Relaxed structures: Pca21 Bi2MoO6(120) on I-42d CuInS2(103)

1 cell of Bi2MoO6(120) on 2 of CuInS2(103), with [001] along [010]; the film is strained by +1.7% and +0.4% in the plane and −0.1% along its normal. The learned potential PET-MAD placed the film on the substrate, for up to three pairs of terminations. DFT then relaxed up to 6 Å on each side of the interface, with the rest of the substrate held and the rest of the film rigid, and the same atoms of each slab alone.

The interface (Bi32Cu32In32Mo16O96S64), relaxed in r2SCAN+rVV10:
272
Lattice="5.4971 0 0 0 19.8802 0 0 0 60.48" pbc="T T F"
S 1.615 1.602 7.815
S 4.363 11.542 7.815
S 4.259 7.577 8.629
S 1.511 17.517 8.629
In 3.168 9.812 8.765
In 0.419 19.752 8.765
S 4.051 3.594 9.517
S 1.302 13.534 9.517
In 3.095 5.795 9.745
In 0.346 15.735 9.745
Cu 2.523 1.773 9.841
Cu 5.271 11.713 9.841
S 1.226 9.82 10.319
S 3.974 19.76 10.319
Cu 5.376 7.92 10.611
Cu 2.628 17.86 10.611
S 1.232 6.123 11.271
S 3.981 16.063 11.271
In 5.492 3.933 11.472
In 2.744 13.873 11.472
S 1.545 2.067 11.909
S 4.294 12.007 11.909
In 5.454 0.182 12.281
In 2.705 10.123 12.281
S 4.119 8.098 12.558
S 1.37 18.038 12.558
Cu 2.752 6.288 13.008
Cu 0.004 16.229 13.008
S 3.963 4.375 13.429
S 1.215 14.316 13.429
Cu 2.748 2.46 13.812
Cu 0 12.4 13.812
S 4.123 0.678 14.285
S 1.374 10.618 14.285
In 0 8.57 14.58
In 2.748 18.511 14.58
S 1.534 6.655 14.964
S 4.282 16.595 14.964
In 0 4.74 15.347
In 2.748 14.681 15.347
S 1.374 2.693 15.642
S 4.123 12.633 15.642
Cu 0 0.91 16.115
Cu 2.748 10.85 16.115
S 3.963 8.935 16.499
S 1.215 18.875 16.499
Cu 2.748 7.02 16.882
Cu 0 16.96 16.882
S 4.123 5.238 17.355
S 1.374 15.178 17.355
In 2.748 3.19 17.65
In 0 13.13 17.65
S 4.282 1.275 18.034
S 1.534 11.215 18.034
In 0 9.3 18.417
In 2.748 19.241 18.417
S 1.374 7.253 18.712
S 4.123 17.193 18.712
Cu 0 5.47 19.185
Cu 2.748 15.41 19.185
S 1.215 3.555 19.569
S 3.963 13.495 19.569
Cu 0 1.64 19.952
Cu 2.748 11.58 19.952
S 4.123 9.798 20.425
S 1.374 19.738 20.425
In 2.748 7.75 20.72
In 0 17.69 20.72
S 4.282 5.835 21.103
S 1.534 15.775 21.103
In 2.748 3.92 21.487
In 0 13.86 21.487
S 4.123 1.873 21.782
S 1.374 11.813 21.782
Cu 2.748 0.09 22.255
Cu 0 10.03 22.255
S 1.215 8.115 22.638
S 3.963 18.055 22.638
Cu 0 6.2 23.022
Cu 2.748 16.14 23.022
S 1.374 4.418 23.495
S 4.123 14.358 23.495
In 0 2.37 23.79
In 2.748 12.31 23.79
S 1.534 0.455 24.173
S 4.282 10.395 24.173
In 2.748 8.48 24.557
In 0 18.42 24.557
S 4.123 6.433 24.852
S 1.374 16.373 24.852
Cu 2.748 4.65 25.325
Cu 0 14.59 25.325
S 3.963 2.735 25.708
S 1.215 12.675 25.708
Cu 2.748 0.82 26.092
Cu 0 10.76 26.092
S 1.374 8.978 26.565
S 4.123 18.918 26.565
In 5.471 6.93 26.849
In 2.771 16.852 26.827
S 4.297 14.939 27.239
S 1.525 5.039 27.288
In 2.767 13.03 27.618
In 5.469 3.101 27.66
S 1.385 1.081 27.91
S 4.141 10.965 27.931
Cu 2.759 9.194 28.419
Cu 0.04 19.174 28.368
S 1.18 17.199 28.672
S 3.964 7.253 28.844
Cu 5.386 15.346 29.238
Cu 2.519 5.394 29.358
S 4.033 3.612 29.634
S 1.359 13.568 29.585
In 0.023 11.503 29.938
In 2.726 1.472 29.987
S 4.269 19.451 30.242
In 0.397 7.402 30.377
S 1.581 9.58 30.412
In 2.844 17.372 30.471
Cu 3.112 13.899 30.891
Cu 0.319 3.837 30.972
S 4.359 15.655 31.218
S 1.541 5.603 31.426
S 1.046 1.882 31.761
S 3.992 12.019 31.783
O 1.389 17.609 32.023
Cu 2.712 10.236 32.159
Cu 4.902 0.281 32.338
O 3.114 19.392 33.021
Mo 2.202 17.954 33.581
O 2.885 9.792 34.035
O 2.876 16.36 33.981
O 5.448 0.689 34.253
Bi 2.046 1.9 34.255
Bi 4.997 11.891 34.335
O 0.876 3.641 34.641
O 3.514 3.648 34.637
O 0.82 13.536 34.603
O 3.684 13.491 34.687
Bi 4.883 15.338 34.806
O 0.908 18.24 34.777
Bi 2.212 5.33 34.909
O 0.624 8.559 35.033
O 3.653 18.442 35.288
Mo 2.003 9.472 35.556
Mo 4.923 19.57 35.724
O 1.258 10.976 36.228
O 3.875 0.975 36.444
Bi 4.83 3.52 36.384
O 3.986 10.779 36.368
Bi 2.121 13.531 36.382
O 1.103 1.048 36.651
O 0.969 5.414 36.728
O 3.702 5.46 36.652
O 0.883 15.394 36.71
O 3.68 15.353 36.664
O 2.732 8.367 36.789
O 0.065 18.587 37.127
Bi 4.961 7.247 37.29
Bi 2.115 17.224 37.269
O 2.722 3.057 37.412
O 5.35 12.889 37.359
Mo 4.92 11.188 37.827
Mo 2.303 1.301 37.946
O 0.144 9.563 38.326
O 2.702 19.45 38.412
Bi 2.131 5.033 38.547
Bi 4.861 15.027 38.494
O 0.04 4.043 38.922
O 2.706 13.916 38.882
O 0.965 6.97 38.995
O 3.635 11.387 39.012
O 3.665 16.882 38.952
O 4.172 1.597 39.061
O 3.745 6.983 39.104
O 0.914 16.931 39.104
O 1.415 1.821 39.399
Bi 2.192 8.727 39.364
Bi 4.876 18.657 39.353
O 0.88 11.891 39.518
Mo 4.992 2.74 40.129
Mo 2.243 12.754 40.237
O 3.63 3.599 40.854
Bi 4.95 6.771 41.001
O 4.164 13.664 40.975
Bi 2.133 16.725 41.012
O 0.994 8.512 41.264
O 1.428 13.872 41.342
O 3.668 18.442 41.264
O 0.88 4.02 41.4
O 3.748 8.575 41.362
O 0.917 18.513 41.372
O 5.415 1.571 41.506
O 2.763 11.467 41.475
O 2.764 5.986 41.736
Bi 2.121 0.487 41.832
Bi 4.938 10.413 41.821
O 5.405 15.953 41.822
Mo 4.99 14.254 42.43
Mo 2.243 4.359 42.471
O 2.658 2.655 43.078
Bi 2.198 8.21 43.076
Bi 4.877 18.136 43.069
O 0.016 12.623 43.164
O 0.015 7.143 43.425
O 2.666 17.041 43.394
O 3.67 0.104 43.535
O 0.994 10.041 43.539
O 3.63 14.59 43.506
O 0.914 0.172 43.636
O 4.175 4.737 43.563
O 3.745 10.104 43.635
Bi 4.876 1.898 43.884
O 1.415 4.942 43.931
Bi 2.192 11.848 43.896
O 0.88 15.011 44.049
Mo 4.992 5.86 44.661
Mo 2.243 15.874 44.769
O 3.63 6.72 45.385
Bi 4.95 9.892 45.532
O 4.164 16.785 45.506
Bi 2.133 19.846 45.543
O 3.668 1.683 45.796
O 0.994 11.633 45.796
O 0.917 1.754 45.903
O 0.88 7.141 45.931
O 3.748 11.696 45.893
O 1.428 16.993 45.873
O 5.415 4.692 46.038
O 2.763 14.588 46.006
Bi 4.894 13.675 46.348
Bi 2.169 3.554 46.391
O 5.465 19.048 46.451
O 2.852 9.024 46.57
Mo 2.217 7.367 47.049
Mo 4.966 17.376 46.967
O 2.673 5.662 47.466
O 5.415 15.628 47.545
Bi 4.965 1.474 47.646
Bi 2.24 11.422 47.6
O 2.171 0.141 47.934
O 3.554 17.716 47.94
O 0.059 10.16 48.032
O 3.665 3.213 48.117
O 0.914 3.231 48.186
O 0.99 13.233 48.191
O 3.743 13.259 48.181
Bi 4.803 5.109 48.502
Bi 2.175 15.25 48.513
O 3.938 7.616 48.643
O 1.271 7.652 48.588
O 0.732 17.699 48.85
Mo 4.739 9.13 49.286
Mo 2.172 18.967 49.415
O 3.394 10.111 49.784
O 3.855 0.17 49.919
Bi 5.077 13.387 49.918
O 3.873 15.141 50.129
Bi 1.975 3.318 50.162
O 3.418 5.193 50.17
O 0.798 5.226 50.331
O 0.954 15.018 50.272
O 2.99 17.643 50.422
Bi 2.127 6.829 50.487
O 1.149 19.812 50.483
Bi 5.061 16.855 50.63
O 0.132 8.789 50.737
O 5.484 2.455 50.82
Mo 4.459 1.085 51.425
O 3.036 1.881 52.033
O 5.031 0.067 52.664
